Relaxed surfaces of TlI (Cmcm)

Miller indices refer to the conventional cell with roughly a = 4.6 Å, b = 12.9 Å, c = 5.3 Å. A slab's termination, or an adsorbate's site, needn't be the most stable one. Unless it was free, the lattice is the bulk crystal's, which may come from another functional.

A (010) slab (4 I and 4 Tl atoms), relaxed in r2SCAN+rVV10:
8
Lattice="4.5958 0 0 0 5.2502 0 0 0 24.559" pbc="T T F"
Tl 0 3.938 7.292
I 2.298 1.313 7.61
I 0 3.938 10.549
Tl 2.298 1.313 10.906
Tl 2.298 3.938 13.653
I 0 1.313 14.01
I 2.298 3.938 16.949
Tl 0 1.313 17.267

A (131) slab (12 I and 12 Tl atoms), relaxed in r2SCAN+rVV10:
24
Lattice="6.9775 0 0 -2.437 8.2955 0 0 0 30.1976" pbc="T T F"
Tl 1.792 0.926 7.43
I 5.272 1.107 7.525
I 1.701 3.543 9.339
Tl 5.19 3.641 9.58
Tl 2.928 7.003 9.922
I -0.512 7.325 10.148
I 5.477 1.353 12.016
Tl 2 1.657 12.221
Tl 0.065 4.882 12.627
I 3.573 5.148 12.857
I 0.095 7.472 14.677
Tl 3.577 7.751 14.931
Tl 3.991 2.707 15.266
I 0.495 2.986 15.521
I 3.994 5.31 17.341
Tl 0.525 5.576 17.57
Tl 1.027 0.505 17.976
I 4.528 0.809 18.182
I 1.102 3.133 20.049
Tl 4.64 3.455 20.276
Tl 2.377 6.817 20.618
I -1.111 6.914 20.859
I 4.733 1.055 22.672
Tl 1.235 1.236 22.768

A (111) slab (10 I and 10 Tl atoms), relaxed in r2SCAN+rVV10:
20
Lattice="6.9775 0 0 1.5135 6.7006 0 0 0 28.7148" pbc="T T F"
Tl 7.021 2.89 7.421
I 3.594 3.243 7.364
I 7.11 6.131 8.128
Tl 3.635 6.366 8.243
Tl 3.972 2.006 10.51
I 7.467 2.394 10.683
I 3.979 5.246 11.396
Tl 7.477 5.66 11.512
Tl 0.976 1.12 13.907
I 4.462 1.479 13.982
I 1.003 4.33 14.733
Tl 4.488 4.688 14.808
Tl 4.964 0.148 17.203
I 1.485 0.562 17.318
I 4.975 3.415 18.032
Tl 1.492 3.803 18.204
Tl 3.342 6.143 20.472
I 6.845 6.378 20.587
Tl 5.421 2.919 21.294
I 1.87 2.566 21.351

A (112) slab (14 I and 14 Tl atoms), relaxed in r2SCAN+rVV10:
28
Lattice="6.8694 0 0 -3.0747 10.129 0 0 0 29.6311" pbc="T T F"
Tl 0.037 8.86 7.588
I 3.125 9.771 7.932
I 0.929 5.776 8.427
Tl 4.034 6.658 9.114
Tl 1.193 2.53 9.544
I 4.473 3.303 10.066
I -0.576 9.444 10.759
Tl 5.647 0.285 11.25
Tl -0.225 6.097 11.697
I 2.935 7.049 12.26
I 0.931 3.026 12.895
Tl 4.112 3.933 13.408
Tl -1.803 9.842 13.982
I 4.408 0.649 14.542
I -0.613 6.759 15.089
Tl 2.523 7.694 15.649
Tl -0.317 3.474 16.223
I 2.864 4.381 16.736
I 0.86 0.359 17.371
Tl 4.02 1.311 17.934
Tl -1.853 7.122 18.381
I 1.296 8.092 18.872
I -0.678 4.105 19.565
Tl 2.602 4.878 20.087
Tl 6.63 0.749 20.517
I 2.865 1.632 21.204
I 4.465 7.766 21.699
Tl 0.684 8.677 22.043

A (010) slab (6 I and 6 Tl atoms), relaxed in r2SCAN+rVV10 with the first 4 atoms held:
12
Lattice="4.5958 0 0 0 5.2502 0 0 0 31.0327" pbc="T T F"
Tl 2.298 3.938 13.674
I 0 1.313 14.018
I 2.298 3.938 17.015
Tl 0 1.313 17.359
Tl 0 3.938 7.303
I 2.298 1.313 7.613
I 0 3.938 10.563
Tl 2.298 1.313 10.914
Tl 0 3.938 20.119
I 2.298 1.313 20.47
I 0 3.938 23.42
Tl 2.298 1.313 23.73
